Relaxed structures from a DFT study of these cases:
- the reaction O-H* + Hf(NMe2)4 → O-Hf(NMe2)3* + HNMe2 (Hf(NMe2)4 = tetrakis(dimethylamido)hafnium) at a full inhibitor layer of acetylacetone (enol) (bound by Hacac + OH* → C5H7O2* + H2O; 3.1 per nm²), less one molecule per cell, on amorphous Ta2O5 with 4.7 OH per nm²
- the reaction [C5H7O2]* + Hf(NMe2)4 → NMe2* + [C5H7O2]Hf(NMe2)3* (Hf(NMe2)4 = tetrakis(dimethylamido)hafnium) at a full inhibitor layer of acetylacetone (enol) (bound by Hacac + OH* → C5H7O2* + H2O; 3.1 per nm²), less one molecule per cell, on amorphous Ta2O5 with 4.7 OH per nm²
- tetrakis(dimethylamido)hafnium adsorbed on a full inhibitor layer of acetylacetone (enol) (bound by Hacac + OH* → C5H7O2* + H2O; 3.1 per nm²), less one molecule per cell, on amorphous Ta2O5 with 4.7 OH per nm²
- the reaction [C5H7O2]* + Hf(NMe2)4 → NMe2* + [C5H7O2]Hf(NMe2)3* (Hf(NMe2)4 = tetrakis(dimethylamido)hafnium) at a full inhibitor layer of acetylacetone (enol) (bound by Hacac + OH* → C5H7O2* + H2O; 3.1 per nm²) on amorphous Ta2O5 with 4.7 OH per nm²
- the reaction O-H* + Hf(NMe2)4 → O-Hf(NMe2)3* + HNMe2 (Hf(NMe2)4 = tetrakis(dimethylamido)hafnium) at a full inhibitor layer of acetylacetone (enol) (bound by Hacac + OH* → C5H7O2* + H2O; 3.1 per nm²) on amorphous Ta2O5 with 4.7 OH per nm²
- tetrakis(dimethylamido)hafnium adsorbed on a full inhibitor layer of acetylacetone (enol) (bound by Hacac + OH* → C5H7O2* + H2O; 3.1 per nm²) on amorphous Ta2O5 with 4.7 OH per nm²

They can include metastable forms and reference structures, such as a clean host or a free molecule. Learned potentials proposed many of the starting structures, and made any amorphous part.

A slab (C28H60HfN4O70Ta24), relaxed in r2SCAN+rVV10 with the first 49 atoms held:
187
Lattice="11.1278 0 0 -0.443 11.4116 0 0 0 32.5" pbc="T T F"
H 3.724 9.519 6
H 2.882 7.387 6.176
O 2.842 9.295 6.318
O 2.924 6.495 6.567
H 0.595 9.244 6.573
H 1.854 0.684 7.546
O 0.745 9.534 7.479
H 6.773 5.905 7.679
O 9.882 7.999 7.74
O 7.698 6.181 7.752
O 4.599 10.291 7.785
O 2.536 0.328 8.125
O 4.84 5.154 8.054
Ta 2.679 9.712 8.248
Ta 3.183 6.081 8.387
O 7.596 0.341 8.471
O 9.711 10.951 8.577
H 5.228 4.593 8.747
O 1.61 5.16 8.701
O 10.525 2.332 8.774
O 10.202 5.142 8.752
Ta 9.133 6.652 8.841
O 3.209 7.957 8.753
Ta 5.841 0.005 9.033
O 1.934 2.64 8.963
Ta 10.502 9.309 9.037
O 4.866 1.625 9.154
Ta 9.224 1.087 9.33
Ta 0.371 3.85 9.551
O 7.918 2.576 9.663
O 1.227 9.525 9.707
Ta 3.028 1.444 9.814
O 8.508 8.423 9.819
O 3.427 10.754 9.916
O -0.254 7.551 10.129
O 3.652 5.793 10.381
O 8.093 5.995 10.474
O 5.946 4.169 10.618
O 5.814 10.594 10.649
Ta 7.89 4.029 10.814
O 9.86 3.814 10.904
O 9.649 0.663 11.041
O 5.704 8.032 10.97
O 10.435 9.963 11.014
O 1.763 1.004 11.234
O 3.557 2.826 11.165
O 1.224 3.877 11.188
Ta 7.494 7.897 11.373
O 2.809 8.551 11.393
Ta 4.34 4.611 11.549
Ta 0.808 8.451 11.569
Ta 4.322 9.6 11.617
Ta 0.224 0.007 12.23
O 7.712 9.4 12.499
O -0.075 2.025 12.554
O 7.983 3.544 12.576
O 1.395 6.801 12.582
Ta 1.948 2.69 12.695
O 1.011 9.984 12.7
O 3.735 11.073 12.669
O 10.333 8.048 12.803
O 5.395 5.526 12.871
Ta 10.017 3.592 12.989
O 2.947 4.595 12.976
O 9.964 5.437 12.997
O 7.738 6.84 13.029
O 4.84 8.822 13.333
O 3.617 2.259 13.569
O 1.619 0.866 13.685
O 9.743 10.992 13.698
O 0.771 3.929 13.789
Ta 1.79 5.783 14.069
Ta 9.687 6.977 14.164
Ta 8.189 10.119 14.189
O 7.441 0.087 14.283
Ta 3.466 0.485 14.298
Ta 6.572 5.841 14.309
O 9.305 3.129 14.705
O 3.016 7.075 14.801
O 0.193 6.475 15.022
O 8.763 8.459 15.043
O 3.136 10.015 15.047
O 6.438 4.096 15.074
Ta 4.255 8.519 15.089
O 8.383 5.68 15.196
O 5.066 0.88 15.324
O 5.676 7.01 15.375
H 10.201 1.272 15.733
O 2.454 4.404 15.69
O 6.01 9.611 15.696
H 0.359 0.093 15.854
O 2.553 1.266 15.973
Ta 8.071 3.734 16.013
Ta 6.635 0.365 16.187
C 10.723 0.621 16.431
O 8.224 10.801 16.449
H 6.31 9.196 16.519
O 7.532 2.05 16.61
H 1.559 7.696 16.601
H 1.533 9.428 16.59
C 3.001 4.208 16.816
H 4.674 5.443 17.144
C 9.337 11.078 17.085
H 0.109 1.225 17.178
C 2.794 1.666 17.16
O 9.678 4.116 17.226
H 3.145 6.294 17.23
O 4.009 8.533 17.215
C 1.625 8.565 17.255
H 0.797 5.612 17.431
C 3.041 2.985 17.527
C 3.642 5.371 17.501
O 7.177 4.838 17.553
O 5.576 11.302 17.773
H 6.162 7.317 17.865
H 0.788 8.553 17.947
C 2.957 8.627 17.949
H 1.682 11.227 17.932
C 9.962 5.139 17.957
H 3.837 0.138 18.185
C 2.838 0.593 18.2
C 7.641 5.858 18.178
C 0.264 5.287 18.33
C 9.742 10.482 18.263
C 9.01 6.062 18.363
H -0.328 10.613 18.474
H 3.357 3.097 18.558
H 0.682 4.319 18.613
H 3.669 5.254 18.584
C 6.645 6.817 18.711
H 9.331 6.918 18.932
H 0.415 6.02 19.12
H 2.627 0.963 19.201
H 5.85 6.277 19.226
C 2.92 8.755 19.342
C 9.048 9.82 19.304
H 6.093 0.097 19.446
H 6.653 2.397 19.405
H 7.076 7.566 19.369
H 8.025 1.294 19.508
O 7.822 9.98 19.548
H 1.911 8.689 19.725
H 10.77 8.599 19.793
C 7.159 1.67 20.05
H 4.558 1.756 20.059
O 5.09 9.27 20.242
C 9.866 8.991 20.259
N 6.26 0.548 20.369
H 9.722 0.561 20.427
C 3.857 9.019 20.37
H 9.246 8.187 20.657
C 4.968 1.079 20.815
H 4.261 0.267 20.978
H 7.49 2.165 20.965
H 10.146 9.608 21.117
H 5.474 7.099 21.28
C 9.858 0.578 21.506
Hf 6.762 10.102 21.534
H 6.893 6.091 21.601
H 10.895 0.263 21.716
H 5.085 1.633 21.744
H 9.792 1.629 21.831
H 2.201 8.988 21.786
C 3.288 9.007 21.769
C 6.296 6.94 21.975
N 7.097 8.132 22.122
N 8.449 11.164 22.201
H 3.66 8.121 22.291
H 3.669 9.865 22.326
H 8.763 6.988 22.761
H 5.873 6.615 22.941
C 8.161 7.857 23.074
H 6.637 1.219 23.163
H 8.835 8.707 23.175
N 5.778 10.573 23.302
C 8.776 11.227 23.618
C 6.129 0.511 23.821
H 9.79 10.834 23.807
H 5.086 0.841 23.948
H 9.213 0.852 23.989
H 5.392 8.617 23.961
H 7.761 7.62 24.073
H 8.075 10.648 24.216
C 5.311 9.646 24.31
H 4.26 9.83 24.589
H 6.605 0.588 24.811
H 5.899 9.738 25.239

A slab (C28H60HfN4O70Ta24), relaxed in r2SCAN+rVV10 with the first 49 atoms held:
187
Lattice="11.1278 0 0 -0.443 11.4116 0 0 0 32.5" pbc="T T F"
H 3.724 9.519 6
H 2.882 7.387 6.176
O 2.842 9.295 6.318
O 2.924 6.495 6.567
H 0.595 9.244 6.573
H 1.854 0.684 7.546
O 0.745 9.534 7.479
H 6.773 5.905 7.679
O 9.882 7.999 7.74
O 7.698 6.181 7.752
O 4.599 10.291 7.785
O 2.536 0.328 8.125
O 4.84 5.154 8.054
Ta 2.679 9.712 8.248
Ta 3.183 6.081 8.387
O 7.596 0.341 8.471
O 9.711 10.951 8.577
H 5.228 4.593 8.747
O 1.61 5.16 8.701
O 10.525 2.332 8.774
O 10.202 5.142 8.752
Ta 9.133 6.652 8.841
O 3.209 7.957 8.753
Ta 5.841 0.005 9.033
O 1.934 2.64 8.963
Ta 10.502 9.309 9.037
O 4.866 1.625 9.154
Ta 9.224 1.087 9.33
Ta 0.371 3.85 9.551
O 7.918 2.576 9.663
O 1.227 9.525 9.707
Ta 3.028 1.444 9.814
O 8.508 8.423 9.819
O 3.427 10.754 9.916
O -0.254 7.551 10.129
O 3.652 5.793 10.381
O 8.093 5.995 10.474
O 5.946 4.169 10.618
O 5.814 10.594 10.649
Ta 7.89 4.029 10.814
O 9.86 3.814 10.904
O 9.649 0.663 11.041
O 5.704 8.032 10.97
O 10.435 9.963 11.014
O 1.763 1.004 11.234
O 3.557 2.826 11.165
O 1.224 3.877 11.188
Ta 7.494 7.897 11.373
O 2.809 8.551 11.393
Ta 4.34 4.614 11.55
Ta 0.814 8.446 11.563
Ta 4.32 9.605 11.638
Ta 0.237 0.008 12.206
O -0.063 2.026 12.546
O 7.731 9.414 12.462
O 7.987 3.512 12.569
O 1.379 6.8 12.565
Ta 1.953 2.706 12.699
O 1.005 9.983 12.702
O 3.726 11.102 12.674
O 10.321 8.045 12.787
O 5.386 5.534 12.874
Ta 10.016 3.577 12.989
O 2.941 4.6 12.975
O 9.931 5.427 12.998
O 7.718 6.847 13.039
O 4.805 8.839 13.349
O 3.623 2.264 13.581
O 1.615 0.867 13.706
O 9.745 11.039 13.681
O 0.763 3.936 13.78
Ta 1.786 5.801 14.071
Ta 9.676 6.972 14.14
O 7.321 0.027 14.227
Ta 8.218 10.131 14.156
Ta 3.431 0.486 14.304
Ta 6.542 5.864 14.325
O 9.316 3.131 14.716
O 2.995 7.091 14.787
O 0.175 6.49 15.008
O 8.743 8.479 14.982
O 3.1 10.048 15.024
O 6.427 4.108 15.065
Ta 4.235 8.544 15.139
O 8.357 5.692 15.227
O 5.051 0.845 15.416
O 5.622 7.004 15.393
O 2.41 4.451 15.678
H 0.163 0.133 15.79
O 5.956 9.586 15.753
O 2.569 1.359 16.016
Ta 8.065 3.757 15.995
Ta 6.689 0.343 16.069
O 8.289 10.879 16.162
H 10.439 1.463 16.521
O 7.528 2.016 16.511
H 1.288 7.99 16.517
H 6.438 9.144 16.497
C 10.815 0.455 16.72
H 1.318 9.722 16.715
C 2.927 4.327 16.829
C 2.987 1.776 17.15
O 3.782 8.577 17.142
C 9.26 10.95 17.076
O 9.604 4.174 17.247
H 4.324 5.874 17.21
H 2.651 6.379 17.284
C 1.403 8.778 17.264
H 0.437 0.494 17.503
C 3.154 3.114 17.513
C 3.327 5.575 17.547
H 0.465 5.925 17.515
O 7.05 4.65 17.616
H 3.397 11.327 17.707
O 5.858 11.248 17.832
C 2.75 8.739 17.916
O 7.401 8.745 17.918
H 0.593 8.721 17.989
C 3.276 0.722 18.172
C 9.801 5.079 18.154
C 9.21 10.265 18.244
C 0.094 5.417 18.411
H 5.594 10.456 18.363
H 2.331 0.292 18.52
H 3.551 3.247 18.512
H 0.687 4.508 18.523
H 3.35 5.447 18.628
C 7.421 5.405 18.575
C 8.21 9.302 18.658
C 8.767 5.704 18.824
H 0.348 2.487 18.936
H 3.828 1.097 19.033
H 6.016 6.915 19.001
H 9.99 10.486 18.963
H 7.295 1.566 19.168
H 9.969 1.62 19.269
H 0.221 6.065 19.276
C 2.847 8.876 19.284
C 6.349 5.965 19.439
H 5.506 5.277 19.473
H 9.005 6.394 19.619
O 5.15 9.372 19.576
C 10.922 1.929 19.705
H 7.986 3.1 19.709
H 1.914 8.862 19.836
H 0.381 1.015 19.909
H 6.252 2.8 19.901
C 7.244 2.324 19.958
C 4.041 9.08 20.048
C 8.235 9.003 20.141
H 6.718 6.163 20.444
H 7.463 8.289 20.404
H 9.223 8.641 20.442
H 8.06 9.933 20.69
H 1.368 3.85 20.8
N 10.717 2.701 20.906
H 6.106 11.334 20.911
N 7.517 1.767 21.273
C 0.842 3.154 21.472
C 6.579 0.737 21.647
C 3.905 8.956 21.552
H 5.553 1.133 21.724
H 1.529 2.317 21.674
H 3.61 7.939 21.825
H 3.124 9.624 21.925
H 8.75 6.694 22.021
H 4.852 9.201 22.03
Hf 9.052 2.785 22.093
H 10.221 5.709 22.101
H 0.679 3.676 22.423
H 6.85 0.318 22.619
N 8.462 4.68 22.604
H 6.595 5.692 22.633
C 9.253 5.888 22.579
H 10.548 0.366 22.733
H 6.551 4.001 23.156
C 7.153 4.915 23.179
H 9.444 6.279 23.591
C 10.279 0.603 23.768
N 9.497 1.822 23.826
H 7.218 5.248 24.226
H 9.28 11.154 24.172
H 0.087 0.686 24.342
C 9.144 2.179 25.18
H 8.551 3.096 25.192
H 8.555 1.388 25.669
H 10.036 2.348 25.804

A slab (C28H60HfN4O70Ta24), relaxed in r2SCAN+rVV10 with the first 49 atoms held:
187
Lattice="11.1278 0 0 -0.443 11.4116 0 0 0 32.5" pbc="T T F"
H 3.724 9.519 6
H 2.882 7.387 6.176
O 2.842 9.295 6.318
O 2.924 6.495 6.567
H 0.595 9.244 6.573
H 1.854 0.684 7.546
O 0.745 9.534 7.479
H 6.773 5.905 7.679
O 9.882 7.999 7.74
O 7.698 6.181 7.752
O 4.599 10.291 7.785
O 2.536 0.328 8.125
O 4.84 5.154 8.054
Ta 2.679 9.712 8.248
Ta 3.183 6.081 8.387
O 7.596 0.341 8.471
O 9.711 10.951 8.577
H 5.228 4.593 8.747
O 1.61 5.16 8.701
O 10.525 2.332 8.774
O 10.202 5.142 8.752
Ta 9.133 6.652 8.841
O 3.209 7.957 8.753
Ta 5.841 0.005 9.033
O 1.934 2.64 8.963
Ta 10.502 9.309 9.037
O 4.866 1.625 9.154
Ta 9.224 1.087 9.33
Ta 0.371 3.85 9.551
O 7.918 2.576 9.663
O 1.227 9.525 9.707
Ta 3.028 1.444 9.814
O 8.508 8.423 9.819
O 3.427 10.754 9.916
O -0.254 7.551 10.129
O 3.652 5.793 10.381
O 8.093 5.995 10.474
O 5.946 4.169 10.618
O 5.814 10.594 10.649
Ta 7.89 4.029 10.814
O 9.86 3.814 10.904
O 9.649 0.663 11.041
O 5.704 8.032 10.97
O 10.435 9.963 11.014
O 1.763 1.004 11.234
O 3.557 2.826 11.165
O 1.224 3.877 11.188
Ta 7.494 7.897 11.373
O 2.809 8.551 11.393
Ta 4.34 4.614 11.551
Ta 0.813 8.446 11.563
Ta 4.321 9.604 11.638
Ta 0.237 0.008 12.207
O -0.063 2.027 12.547
O 7.731 9.413 12.462
O 7.987 3.511 12.568
O 1.378 6.8 12.565
Ta 1.953 2.707 12.701
O 1.004 9.983 12.703
O 3.726 11.103 12.674
O 10.321 8.044 12.787
O 5.385 5.533 12.874
Ta 10.015 3.577 12.99
O 2.941 4.599 12.975
O 9.93 5.426 12.999
O 7.717 6.848 13.039
O 4.808 8.84 13.347
O 3.622 2.265 13.582
O 1.614 0.868 13.706
O 9.746 11.039 13.681
O 0.763 3.937 13.781
Ta 1.785 5.801 14.072
Ta 9.675 6.972 14.142
O 7.321 0.03 14.226
Ta 8.217 10.132 14.157
Ta 3.431 0.486 14.302
Ta 6.542 5.864 14.325
O 9.316 3.133 14.717
O 2.995 7.092 14.785
O 0.175 6.491 15.008
O 8.745 8.48 14.983
O 3.101 10.048 15.022
O 6.427 4.107 15.064
Ta 4.235 8.544 15.137
O 8.355 5.695 15.227
O 5.051 0.845 15.415
O 5.621 7.004 15.393
O 2.412 4.45 15.675
O 5.96 9.586 15.749
H 0.154 0.17 15.796
O 2.569 1.358 16.016
Ta 8.062 3.756 15.996
Ta 6.688 0.341 16.068
O 8.29 10.883 16.16
H 10.414 1.488 16.533
O 7.527 2.015 16.512
H 1.286 8.018 16.505
H 6.441 9.145 16.495
C 10.801 0.483 16.727
H 1.326 9.747 16.724
C 2.92 4.327 16.83
O 3.784 8.578 17.137
C 9.256 10.965 17.079
C 2.98 1.776 17.152
O 9.6 4.173 17.25
H 4.308 5.881 17.215
H 2.632 6.377 17.285
C 1.405 8.796 17.261
H 0.422 0.528 17.512
C 3.142 3.114 17.517
C 3.312 5.576 17.55
H 0.446 5.954 17.536
O 7.044 4.649 17.613
H 3.406 11.337 17.716
O 5.853 11.244 17.83
C 2.753 8.74 17.913
O 7.41 8.748 17.913
H 0.596 8.735 17.987
C 3.266 0.722 18.176
C 9.793 5.076 18.161
C 9.208 10.28 18.246
C 0.084 5.42 18.421
H 5.59 10.452 18.361
H 2.322 0.277 18.507
H 3.531 3.249 18.519
H 0.688 4.515 18.509
H 3.333 5.45 18.631
C 7.412 5.402 18.574
C 8.217 9.305 18.655
C 8.757 5.696 18.832
H 3.799 1.101 19.046
H 0.369 2.519 18.985
H 6.007 6.915 18.991
H 9.984 10.507 18.968
H 7.292 1.56 19.171
H 9.999 1.628 19.297
H 0.207 6.049 19.3
C 2.854 8.853 19.282
C 6.337 5.966 19.433
H 5.494 5.278 19.466
H 8.993 6.383 19.63
O 5.156 9.351 19.572
C 10.942 1.951 19.746
H 7.971 3.1 19.711
H 1.923 8.829 19.837
H 6.238 2.791 19.897
H 0.413 1.047 19.957
C 7.233 2.319 19.96
C 4.056 9.023 20.042
C 8.249 8.994 20.134
H 6.703 6.167 20.439
H 7.477 8.278 20.394
H 9.238 8.627 20.425
H 8.079 9.918 20.695
N 10.707 2.718 20.945
H 1.326 3.922 20.875
H 6.118 11.323 20.913
N 7.503 1.768 21.277
C 0.814 3.199 21.529
C 3.95 8.785 21.533
C 6.577 0.727 21.648
H 5.545 1.109 21.72
H 1.523 2.378 21.723
H 3.868 7.71 21.723
H 3.055 9.251 21.95
H 8.748 6.714 22.016
H 4.838 9.166 22.035
Hf 9.021 2.807 22.102
H 10.196 5.701 22.119
H 0.627 3.698 22.487
H 6.85 0.313 22.622
N 8.408 4.703 22.583
H 6.562 5.752 22.592
C 9.223 5.896 22.58
H 10.64 0.467 22.867
H 6.476 4.056 23.092
C 7.095 4.957 23.137
H 9.403 6.277 23.598
C 10.312 0.722 23.88
N 9.454 1.89 23.862
H 7.148 5.277 24.19
H 9.351 11.255 24.293
H 0.085 0.886 24.49
C 9.023 2.262 25.19
H 8.385 3.147 25.153
H 8.454 1.454 25.673
H 9.877 2.492 25.847

A slab (C20H36O70Ta24), relaxed in r2SCAN+rVV10 with the first 49 atoms held:
150
Lattice="11.1278 0 0 -0.443 11.4116 0 0 0 30" pbc="T T F"
H 3.724 9.519 6
H 2.882 7.387 6.176
O 2.842 9.295 6.318
O 2.924 6.495 6.567
H 0.595 9.244 6.573
H 1.854 0.684 7.546
O 0.745 9.534 7.479
H 6.773 5.905 7.679
O 9.882 7.999 7.74
O 7.698 6.181 7.752
O 4.599 10.291 7.785
O 2.536 0.328 8.125
O 4.84 5.154 8.054
Ta 2.679 9.712 8.248
Ta 3.183 6.081 8.387
O 7.596 0.341 8.471
O 9.711 10.951 8.577
H 5.228 4.593 8.747
O 1.61 5.16 8.701
O 10.525 2.332 8.774
O 10.202 5.142 8.752
Ta 9.133 6.652 8.841
O 3.209 7.957 8.753
Ta 5.841 0.005 9.033
O 1.934 2.64 8.963
Ta 10.502 9.309 9.037
O 4.866 1.625 9.154
Ta 9.224 1.087 9.33
Ta 0.371 3.85 9.551
O 7.918 2.576 9.663
O 1.227 9.525 9.707
Ta 3.028 1.444 9.814
O 8.508 8.423 9.819
O 3.427 10.754 9.916
O -0.254 7.551 10.129
O 3.652 5.793 10.381
O 8.093 5.995 10.474
O 5.946 4.169 10.618
O 5.814 10.594 10.649
Ta 7.89 4.029 10.814
O 9.86 3.814 10.904
O 9.649 0.663 11.041
O 5.704 8.032 10.97
O 10.435 9.963 11.014
O 1.763 1.004 11.234
O 3.557 2.826 11.165
O 1.224 3.877 11.188
Ta 7.494 7.897 11.373
O 2.809 8.551 11.393
Ta 4.34 4.614 11.55
Ta 0.815 8.447 11.563
Ta 4.322 9.602 11.64
Ta 0.237 0.009 12.207
O -0.062 2.027 12.541
O 7.743 9.411 12.465
O 7.986 3.513 12.567
O 1.379 6.798 12.565
Ta 1.955 2.704 12.7
O 1.006 9.984 12.7
O 3.725 11.099 12.674
O 10.327 8.046 12.794
O 5.384 5.54 12.87
Ta 10.018 3.577 12.984
O 2.942 4.595 12.975
O 9.932 5.428 12.994
O 7.72 6.847 13.038
O 4.803 8.836 13.352
O 3.622 2.258 13.583
O 1.611 0.869 13.701
O 9.753 11.05 13.691
O 0.762 3.934 13.78
Ta 1.783 5.797 14.069
Ta 9.676 6.967 14.14
Ta 8.232 10.129 14.16
O 6.866 11.405 14.24
Ta 3.425 0.479 14.302
Ta 6.539 5.868 14.322
O 9.311 3.124 14.705
O 2.993 7.077 14.791
O 0.174 6.481 15.01
O 8.74 8.474 14.984
O 3.084 10.037 15.02
O 6.414 4.112 15.061
Ta 4.224 8.541 15.142
O 8.353 5.687 15.222
O 5.039 0.827 15.424
O 5.62 7.005 15.391
O 2.414 4.422 15.672
O 5.917 9.581 15.794
H 0.179 0.225 15.933
O 2.549 1.333 16.01
Ta 8.055 3.747 15.979
Ta 6.676 0.327 16.084
O 8.28 10.87 16.176
H 10.296 1.519 16.506
O 7.518 2.009 16.486
H 1.253 7.947 16.547
H 6.412 9.133 16.526
H 1.293 9.682 16.721
C 10.729 0.56 16.799
C 2.941 4.294 16.817
C 2.97 1.745 17.145
O 3.755 8.554 17.14
C 9.218 10.991 17.119
O 9.61 4.134 17.224
H 4.351 5.834 17.185
H 2.683 6.349 17.275
C 1.377 8.745 17.282
C 3.16 3.079 17.504
C 3.356 5.54 17.532
H 0.277 0.706 17.638
O 7.065 4.617 17.624
H 0.536 5.749 17.595
H 3.382 11.3 17.712
C 2.729 8.704 17.923
O 7.419 8.717 17.906
O 5.856 11.262 17.856
H 0.573 8.701 18.015
C 3.235 0.683 18.167
C 9.819 4.973 18.184
C 9.173 10.295 18.281
H 5.592 10.474 18.389
H 2.283 0.235 18.469
H 3.564 3.21 18.499
C 0.123 5.243 18.473
H 0.669 4.303 18.576
C 7.445 5.323 18.614
H 3.389 5.413 18.613
C 8.216 9.274 18.659
C 8.795 5.58 18.888
H 3.753 1.052 19.049
H 6.028 6.824 19.03
H 9.924 10.547 19.02
C 2.843 8.815 19.292
H 0.265 5.868 19.352
H 5.528 5.188 19.503
C 6.367 5.881 19.478
O 5.145 9.334 19.568
H 9.044 6.231 19.712
H 1.919 8.782 19.855
C 4.051 8.994 20.041
C 8.263 8.912 20.127
H 7.531 8.146 20.355
H 9.269 8.593 20.413
H 6.721 6.088 20.486
H 8.03 9.803 20.715
C 3.964 8.741 21.532
H 4.081 7.667 21.713
H 2.999 9.034 21.945
H 4.769 9.265 22.045

A slab (C20H36O70Ta24), relaxed in r2SCAN+rVV10 with the first 49 atoms held:
150
Lattice="11.1278 0 0 -0.443 11.4116 0 0 0 30" pbc="T T F"
H 3.724 9.519 6
H 2.882 7.387 6.176
O 2.842 9.295 6.318
O 2.924 6.495 6.567
H 0.595 9.244 6.573
H 1.854 0.684 7.546
O 0.745 9.534 7.479
H 6.773 5.905 7.679
O 9.882 7.999 7.74
O 7.698 6.181 7.752
O 4.599 10.291 7.785
O 2.536 0.328 8.125
O 4.84 5.154 8.054
Ta 2.679 9.712 8.248
Ta 3.183 6.081 8.387
O 7.596 0.341 8.471
O 9.711 10.951 8.577
H 5.228 4.593 8.747
O 1.61 5.16 8.701
O 10.525 2.332 8.774
O 10.202 5.142 8.752
Ta 9.133 6.652 8.841
O 3.209 7.957 8.753
Ta 5.841 0.005 9.033
O 1.934 2.64 8.963
Ta 10.502 9.309 9.037
O 4.866 1.625 9.154
Ta 9.224 1.087 9.33
Ta 0.371 3.85 9.551
O 7.918 2.576 9.663
O 1.227 9.525 9.707
Ta 3.028 1.444 9.814
O 8.508 8.423 9.819
O 3.427 10.754 9.916
O -0.254 7.551 10.129
O 3.652 5.793 10.381
O 8.093 5.995 10.474
O 5.946 4.169 10.618
O 5.814 10.594 10.649
Ta 7.89 4.029 10.814
O 9.86 3.814 10.904
O 9.649 0.663 11.041
O 5.704 8.032 10.97
O 10.435 9.963 11.014
O 1.763 1.004 11.234
O 3.557 2.826 11.165
O 1.224 3.877 11.188
Ta 7.494 7.897 11.373
O 2.809 8.551 11.393
Ta 4.34 4.615 11.55
Ta 0.815 8.447 11.562
Ta 4.322 9.602 11.639
Ta 0.237 0.01 12.207
O -0.063 2.028 12.541
O 7.742 9.413 12.464
O 7.987 3.511 12.567
O 1.379 6.798 12.562
Ta 1.954 2.705 12.7
O 1.006 9.985 12.7
O 3.724 11.099 12.674
O 10.325 8.047 12.792
O 5.383 5.542 12.87
Ta 10.019 3.579 12.984
O 2.942 4.595 12.975
O 9.93 5.429 12.992
O 7.718 6.849 13.04
O 4.801 8.836 13.351
O 3.621 2.256 13.583
O 1.608 0.869 13.703
O 9.754 11.05 13.693
O 0.762 3.936 13.778
Ta 1.783 5.799 14.069
Ta 9.678 6.969 14.14
Ta 8.231 10.13 14.158
O 6.869 11.409 14.239
Ta 3.422 0.476 14.301
Ta 6.537 5.869 14.322
O 9.317 3.132 14.71
O 2.994 7.074 14.791
O 0.175 6.485 15.005
O 8.742 8.476 14.983
O 3.08 10.036 15.019
O 6.412 4.113 15.06
Ta 4.224 8.542 15.141
O 8.357 5.685 15.224
O 5.035 0.826 15.423
O 5.617 7.006 15.39
O 2.415 4.414 15.667
O 5.911 9.584 15.79
H 0.149 0.263 15.954
O 2.548 1.333 16.013
Ta 8.055 3.757 15.975
Ta 6.673 0.33 16.08
O 8.276 10.872 16.177
O 7.506 2.018 16.476
H 1.239 7.952 16.548
H 6.417 9.136 16.52
H 10.276 1.525 16.611
H 1.283 9.686 16.724
C 10.713 0.552 16.846
C 2.907 4.295 16.827
C 2.973 1.746 17.146
O 3.745 8.548 17.136
C 9.204 10.969 17.129
H 4.217 5.919 17.221
O 9.613 4.035 17.268
H 2.517 6.317 17.322
C 1.368 8.748 17.283
C 3.151 3.081 17.508
O 7.077 4.643 17.615
C 3.246 5.551 17.565
H 0.274 0.652 17.682
H 3.401 11.307 17.708
O 7.406 8.671 17.835
C 2.723 8.703 17.92
O 5.865 11.263 17.854
H 0.567 8.706 18.02
C 3.249 0.684 18.165
H 0.572 5.434 18.288
C 9.158 10.236 18.271
C 9.795 4.57 18.425
H 5.609 10.471 18.385
H 2.302 0.227 18.471
H 3.538 3.215 18.51
H 0.607 3.718 18.632
H 3.29 5.409 18.644
C 8.226 9.181 18.603
C 7.436 5.124 18.738
C 0.084 4.646 18.871
H 3.766 1.056 19.047
H 9.912 10.464 19.013
H 6.119 6.733 19.059
C 8.76 5.081 19.194
C 2.84 8.813 19.29
H 5.473 5.155 19.528
C 6.367 5.779 19.542
O 5.147 9.31 19.555
H 0.176 4.882 19.929
H 1.917 8.783 19.854
H 8.724 7.644 19.987
C 8.314 8.655 20.017
C 4.051 8.98 20.033
H 8.991 5.483 20.169
H 7.301 8.604 20.415
H 6.682 5.975 20.565
H 8.941 9.272 20.66
C 3.979 8.729 21.526
H 4.359 7.721 21.718
H 2.965 8.785 21.918
H 4.627 9.431 22.05
